Relaxed point defects in Lu2W3O12 (Pbcn)

Each is one defect in a periodic cell, named by the atoms that it adds and removes. Nearby atoms may have rearranged, and its site needn't be the most stable one. Unless it was free, the lattice is the bulk crystal's, which may come from another functional.

One interstitial Li atom (LiLu8O48W12, net moment 1 μB), relaxed in r2SCAN with the lattice free:
69
Lattice="0.0794 9.879 0.0145 0.0983 0.0147 9.9283 13.8861 10.0045 10.0802" pbc="T T T"
O 0.83 0.702 1.356
O 2.135 3.5 2.164
O 1.137 8.667 3.536
W 5.014 8.964 3.803
W 2.016 3.766 3.968
O 2.133 5.567 4.092
O 4.903 10.687 4.215
O 0.559 2.76 4.366
O 3.846 8.064 4.781
Lu 1.816 7.369 5.158
O 3.091 3.252 5.409
Lu 5.238 12.486 5.396
O 7.273 11.646 5.856
O 7.813 6.393 6.371
O 1.347 9.152 6.468
O 5.809 4.307 6.625
O 2.367 6.388 7.076
Li 2.596 2.773 7.224
O 4.456 11.585 7.323
W 0.244 0.319 7.435
W 7.012 5.277 7.49
O 9.217 11.234 7.955
O 1.297 1.536 8.248
O 8.287 14.073 8.25
O 6.173 6.201 8.745
O 2.338 4.099 8.838
W 2.175 5.895 8.757
W 4.992 11.009 8.931
O 5.124 9.239 8.956
O 0.57 6.388 9.308
O 6.55 11.744 9.322
Lu 8.619 12.433 9.696
Lu 12.375 17.373 9.734
O 3.401 6.702 9.752
O 10.305 8.339 9.977
O 3.789 11.528 10.112
Lu 1.701 2.507 10.336
Lu 5.373 7.506 10.289
O 10.599 13.067 10.29
O 13.457 13.3 10.464
O 7.471 8.136 10.609
O 11.801 15.621 10.913
O 8.848 10.656 10.954
W 9.011 8.892 11.062
W 11.926 13.869 11.153
O 7.781 13.712 11.266
O 13.01 18.32 11.59
O 5.731 5.91 11.747
O 4.784 8.758 11.996
W 6.967 14.676 12.512
W 13.89 19.519 12.549
O 9.411 8.447 12.729
O 11.855 13.484 12.883
O 8.174 15.622 13.401
O 12.635 10.583 13.469
O 6.083 13.607 13.621
O 6.735 8.379 14.104
Lu 8.712 7.504 14.581
Lu 12.355 12.377 14.736
O 10.761 16.617 15.092
O 10.227 11.914 15.209
O 13.605 16.754 15.554
O 9.072 9.314 15.75
O 12.207 14.239 15.911
W 8.998 11.043 16.147
W 12.095 16.001 16.085
O 12.953 11.15 16.483
O 11.843 16.43 17.791
O 13.336 19.184 18.692
